Relaxed surfaces of K2MgHg2S4 (Ibam)

Miller indices refer to the conventional cell with roughly a = 6.5 Å, b = 10.8 Å, c = 13.4 Å. A slab's termination, or an adsorbate's site, needn't be the most stable one. Unless it was free, the lattice is the bulk crystal's, which may come from another functional.

A (001) slab (8 Hg, 8 K, 4 Mg and 16 S atoms), relaxed in r2SCAN+rVV10:
36
Lattice="6.169 0 0 0 10.7174 0 0 0 29.3795" pbc="T T F"
K 4.277 1.345 8.307
K 4.976 6.704 8.307
S 4.358 4.047 9.645
S 4.896 9.406 9.645
S 1.334 1.417 9.697
S 1.751 6.776 9.697
Hg 0.051 3.725 11.073
Hg 3.034 9.084 11.073
Mg 0.028 0.017 11.237
Mg 3.056 5.376 11.237
Hg 3.01 1.742 11.376
Hg 0.074 7.101 11.376
S 4.846 1.335 12.82
S 1.701 4.027 12.774
S 4.408 6.693 12.82
S 1.384 9.386 12.774
K 4.762 4.004 14.614
K 4.491 9.363 14.614
K 1.678 1.355 14.765
K 1.407 6.713 14.765
S 4.785 1.332 16.605
S 1.761 4.024 16.559
S 4.468 6.69 16.605
S 1.323 9.383 16.559
Hg 6.095 3.617 18.003
Hg 3.159 8.975 18.003
Mg 3.113 5.341 18.143
Mg 6.141 10.7 18.143
Hg 3.135 1.634 18.307
Hg 6.118 6.992 18.307
S 1.273 1.312 19.734
S 4.418 3.941 19.683
S 1.811 6.67 19.734
S 4.835 9.3 19.683
K 1.193 4.014 21.073
K 1.892 9.372 21.073
